Relaxed surfaces of MgPd2Ga (I4/mmm)

Miller indices refer to the conventional cell with roughly a = 4.3 Å, c = 12.6 Å. A slab's termination, or an adsorbate's site, needn't be the most stable one. Unless it was free, the lattice is the bulk crystal's, which may come from another functional.

A (114) slab (8 Ga, 8 Mg and 16 Pd atoms), relaxed in r2SCAN:
32
Lattice="6.1389 0 0 3.0695 8.8128 0 0 0 20.9346" pbc="T T F"
Mg 6.139 7.932 6.945
Mg 3.069 3.468 6.955
Ga 6.139 3.484 7.183
Ga 3.069 7.826 7.182
Pd 1.44 1.27 7.323
Pd 4.699 1.27 7.323
Pd 4.664 5.679 7.307
Pd 7.614 5.679 7.307
Ga 3.069 1.252 9.292
Pd 1.596 3.458 9.381
Pd 4.543 3.458 9.381
Mg 3.069 5.697 9.354
Ga 6.139 5.67 9.405
Pd 4.637 7.886 9.391
Pd 7.641 7.886 9.391
Mg 6.139 1.264 9.456
Mg 6.139 3.533 11.479
Pd 4.571 5.724 11.544
Pd 7.707 5.724 11.544
Ga 3.069 7.939 11.529
Pd 1.596 1.338 11.553
Pd 4.543 1.338 11.553
Ga 3.069 3.544 11.643
Mg 6.139 7.912 11.58
Pd 1.44 3.526 13.612
Pd 4.699 3.526 13.612
Pd 4.545 7.93 13.628
Pd 7.733 7.93 13.628
Ga 6.139 1.313 13.751
Ga 6.139 5.783 13.753
Mg 3.069 1.329 13.979
Mg 3.069 5.677 13.99

A (114) slab with H added as an adsorbate (8 Ga, 1 H, 8 Mg and 16 Pd atoms), relaxed in r2SCAN with the first 16 atoms held:
33
Lattice="6.1389 0 0 3.0695 8.8128 0 0 0 20.9346" pbc="T T F"
Mg 3.069 3.468 5.705
Mg 6.139 7.932 5.695
Ga 6.139 3.484 5.933
Ga 3.069 7.826 5.932
Pd 1.44 1.27 6.073
Pd 4.699 1.27 6.073
Pd 4.664 5.679 6.057
Pd 7.614 5.679 6.057
Ga 3.069 1.252 8.042
Pd 1.596 3.458 8.131
Pd 4.543 3.458 8.131
Mg 3.069 5.697 8.104
Pd 4.637 7.886 8.141
Pd 7.641 7.886 8.141
Mg 6.139 1.264 8.206
Ga 6.139 5.67 8.155
Pd 1.607 1.344 10.307
Pd 4.53 1.346 10.308
Mg 6.139 3.528 10.28
Pd 4.559 5.713 10.299
Pd 7.72 5.714 10.3
Ga 3.068 7.948 10.299
Mg 6.139 7.91 10.336
Ga 3.068 3.538 10.37
Pd 4.553 7.94 12.387
Pd 7.724 7.939 12.388
Ga 6.135 1.318 12.486
Pd 1.48 3.533 12.456
Pd 4.662 3.542 12.457
Ga 6.141 5.8 12.498
Mg 3.072 1.312 12.759
Mg 3.068 5.725 12.773
H 3.072 3.54 13.364

A (114) slab with H added as an adsorbate (8 Ga, 1 H, 8 Mg and 16 Pd atoms), relaxed in r2SCAN with the first 16 atoms held:
33
Lattice="6.1389 0 0 3.0695 8.8128 0 0 0 20.9346" pbc="T T F"
Mg 3.069 3.468 5.705
Mg 6.139 7.932 5.695
Ga 6.139 3.484 5.933
Ga 3.069 7.826 5.932
Pd 1.44 1.27 6.073
Pd 4.699 1.27 6.073
Pd 4.664 5.679 6.057
Pd 7.614 5.679 6.057
Ga 3.069 1.252 8.042
Pd 1.596 3.458 8.131
Pd 4.543 3.458 8.131
Mg 3.069 5.697 8.104
Pd 4.637 7.886 8.141
Pd 7.641 7.886 8.141
Mg 6.139 1.264 8.206
Ga 6.139 5.67 8.155
Mg 6.138 3.513 10.23
Pd 1.6 1.321 10.295
Pd 4.532 1.323 10.295
Pd 4.573 5.725 10.302
Pd 7.704 5.725 10.305
Mg 6.137 7.903 10.329
Ga 3.067 3.53 10.398
Ga 3.066 7.936 10.363
Pd 1.449 3.466 12.367
Pd 4.69 3.475 12.367
Ga 6.133 1.255 12.464
Ga 6.139 5.632 12.466
Pd 4.623 7.875 12.466
Pd 7.649 7.866 12.462
Mg 3.072 1.342 12.75
Mg 3.068 5.636 12.731
H 6.137 8.186 13.427

A (114) slab with H added as an adsorbate (8 Ga, 1 H, 8 Mg and 16 Pd atoms), relaxed in r2SCAN with the first 16 atoms held:
33
Lattice="6.1389 0 0 3.0695 8.8128 0 0 0 20.9346" pbc="T T F"
Mg 3.069 3.468 5.705
Mg 6.139 7.932 5.695
Ga 6.139 3.484 5.933
Ga 3.069 7.826 5.932
Pd 1.44 1.27 6.073
Pd 4.699 1.27 6.073
Pd 4.664 5.679 6.057
Pd 7.614 5.679 6.057
Ga 3.069 1.252 8.042
Pd 1.596 3.458 8.131
Pd 4.543 3.458 8.131
Mg 3.069 5.697 8.104
Pd 4.637 7.886 8.141
Pd 7.641 7.886 8.141
Mg 6.139 1.264 8.206
Ga 6.139 5.67 8.155
Mg 6.14 3.565 10.231
Pd 1.586 1.335 10.32
Pd 4.551 1.338 10.32
Pd 4.562 5.759 10.295
Pd 7.716 5.76 10.3
Ga 3.068 7.956 10.281
Ga 3.067 3.565 10.396
Mg 6.14 7.928 10.366
Pd 1.448 3.595 12.368
Pd 4.694 3.605 12.365
Ga 6.135 1.456 12.477
Ga 6.143 5.841 12.5
Pd 4.517 8.031 12.461
Pd 7.763 8.028 12.46
Mg 3.073 1.419 12.741
Mg 3.069 5.706 12.748
H 3.072 7.613 13.477

A (114) slab with CO added as an adsorbate (1 C, 8 Ga, 8 Mg, 1 O and 16 Pd atoms), relaxed in r2SCAN with the first 16 atoms held:
34
Lattice="6.1389 0 0 3.0695 8.8128 0 0 0 20.9346" pbc="T T F"
Mg 3.069 3.468 5.705
Mg 6.139 7.932 5.695
Ga 6.139 3.484 5.933
Ga 3.069 7.826 5.932
Pd 1.44 1.27 6.073
Pd 4.699 1.27 6.073
Pd 4.664 5.679 6.057
Pd 7.614 5.679 6.057
Ga 3.069 1.252 8.042
Pd 1.596 3.458 8.131
Pd 4.543 3.458 8.131
Mg 3.069 5.697 8.104
Pd 4.637 7.886 8.141
Pd 7.641 7.886 8.141
Mg 6.139 1.264 8.206
Ga 6.139 5.67 8.155
Mg 6.146 3.574 10.224
Pd 1.616 1.379 10.281
Pd 4.574 5.773 10.275
Ga 3.045 7.982 10.318
Mg 6.157 7.956 10.349
Pd 4.566 1.341 10.364
Ga 3.073 3.589 10.388
Pd 7.711 5.812 10.358
Pd 1.453 3.614 12.37
Pd 4.69 3.577 12.367
Pd 4.554 8 12.367
Ga 6.193 1.436 12.464
Ga 6.095 5.777 12.462
Pd 7.744 8.046 12.623
Mg 3.044 1.448 12.713
Mg 3.095 5.727 12.718
C 7.551 7.988 14.532
O 7.48 7.943 15.672

A (114) slab with CO added as an adsorbate (1 C, 8 Ga, 8 Mg, 1 O and 16 Pd atoms), relaxed in r2SCAN with the first 16 atoms held:
34
Lattice="6.1389 0 0 3.0695 8.8128 0 0 0 20.9346" pbc="T T F"
Mg 3.069 3.468 5.705
Mg 6.139 7.932 5.695
Ga 6.139 3.484 5.933
Ga 3.069 7.826 5.932
Pd 1.44 1.27 6.073
Pd 4.699 1.27 6.073
Pd 4.664 5.679 6.057
Pd 7.614 5.679 6.057
Ga 3.069 1.252 8.042
Pd 1.596 3.458 8.131
Pd 4.543 3.458 8.131
Mg 3.069 5.697 8.104
Pd 4.637 7.886 8.141
Pd 7.641 7.886 8.141
Mg 6.139 1.264 8.206
Ga 6.139 5.67 8.155
Mg 6.139 3.542 10.22
Pd 1.594 1.332 10.309
Pd 4.539 1.338 10.309
Pd 4.568 5.784 10.323
Pd 7.708 5.782 10.326
Mg 6.138 7.936 10.326
Ga 3.067 3.572 10.384
Ga 3.063 7.969 10.37
Pd 1.453 3.508 12.363
Pd 4.686 3.52 12.362
Ga 6.143 5.604 12.435
Ga 6.136 1.308 12.481
Pd 7.589 7.945 12.543
Pd 4.677 7.956 12.546
Mg 3.072 1.457 12.713
Mg 3.066 5.692 12.737
C 6.135 8.027 14.039
O 6.134 7.955 15.201

A (114) slab with CO added as an adsorbate (1 C, 8 Ga, 8 Mg, 1 O and 16 Pd atoms), relaxed in r2SCAN with the first 16 atoms held:
34
Lattice="6.1389 0 0 3.0695 8.8128 0 0 0 20.9346" pbc="T T F"
Mg 3.069 3.468 5.705
Mg 6.139 7.932 5.695
Ga 6.139 3.484 5.933
Ga 3.069 7.826 5.932
Pd 1.44 1.27 6.073
Pd 4.699 1.27 6.073
Pd 4.664 5.679 6.057
Pd 7.614 5.679 6.057
Ga 3.069 1.252 8.042
Pd 1.596 3.458 8.131
Pd 4.543 3.458 8.131
Mg 3.069 5.697 8.104
Pd 4.637 7.886 8.141
Pd 7.641 7.886 8.141
Mg 6.139 1.264 8.206
Ga 6.139 5.67 8.155
Mg 6.14 3.539 10.225
Pd 1.61 1.353 10.315
Pd 4.526 1.357 10.316
Ga 3.067 3.536 10.342
Pd 4.546 5.704 10.341
Pd 7.735 5.704 10.347
Ga 3.066 7.946 10.29
Mg 6.14 7.908 10.318
Pd 1.456 3.539 12.426
Pd 4.678 3.549 12.422
Pd 4.564 7.971 12.376
Pd 7.708 7.971 12.38
Ga 6.132 1.3 12.451
Ga 6.139 5.844 12.476
Mg 3.069 1.312 12.802
Mg 3.066 5.851 12.902
C 3.065 3.521 13.793
O 3.064 4.377 14.636
